Relaxed crystal structures

TlCo2F6 (Imma), relaxed in r2SCAN+U:
{"group": "Imma", "cell": {"a": 7.221, "b": 7.292, "c": 10.335}, "sites": [["Tl", "4e", 0, 0.25, 0.4083], ["Co", "4a", 0, 0, 0], ["Co", "4d", 0.25, 0.25, 0.75], ["F", "4e", 0, 0.25, 0.0684], ["F", "4e", 0, 0.25, 0.6695], ["F", "16j", 0.1927, 0.4482, 0.881]]}

CoF2 (P3221), relaxed in r2SCAN+U:
{"group": "P3_221", "cell": {"a": 4.838, "c": 6.003}, "sites": [["Co", "3a", 0.4049, 0, "2/3"], ["F", "6c", 0.3465, 0.3555, 0.7435]]}

CoF4 (I41/a), relaxed in r2SCAN+U:
{"group": "I4_1/a", "origin": 2, "cell": {"a": 9.352, "c": 5.677}, "sites": [["Co", "8c", 0, 0, 0], ["F", "16f", 0.1417, 0.1361, 0.0081], ["F", "16f", 0.0804, -0.0898, 0.2213]]}

CoF4 (C2/c), relaxed in r2SCAN+U:
{"group": "C2/c", "cell": {"a": 8.727, "b": 5.668, "c": 12.895, "beta": 133.78}, "sites": [["Co", "4a", 0, 0, 0], ["Co", "4e", 0, 0.7696, 0.25], ["F", "8f", 0.3032, 0.0254, 0.1639], ["F", "8f", 0.0175, 0.2392, 0.8998], ["F", "8f", -0.0417, 0.2157, 0.0665], ["F", "8f", 0.302, 0.4727, 0.1636]]}

CoF4 (I41md), relaxed in HSE06:
{"group": "I4_1md", "cell": {"a": 6.148, "c": 5.949}, "sites": [["Co", "4a", 0, 0, 0], ["F", "8b", 0, 0.2009, 0.244], ["F", "8b", 0, 0.203, 0.8134]]}

CoF4 (R-3), relaxed in r2SCAN+U:
{"group": "R-3", "cell": {"a": 10.372, "c": 6.291}, "sites": [["Co", "9e", 0.5, 0, 0], ["F", "18f", 0.1886, 0.0454, 0.8173], ["F", "18f", 0.225, 0.2548, 0.5848]]}
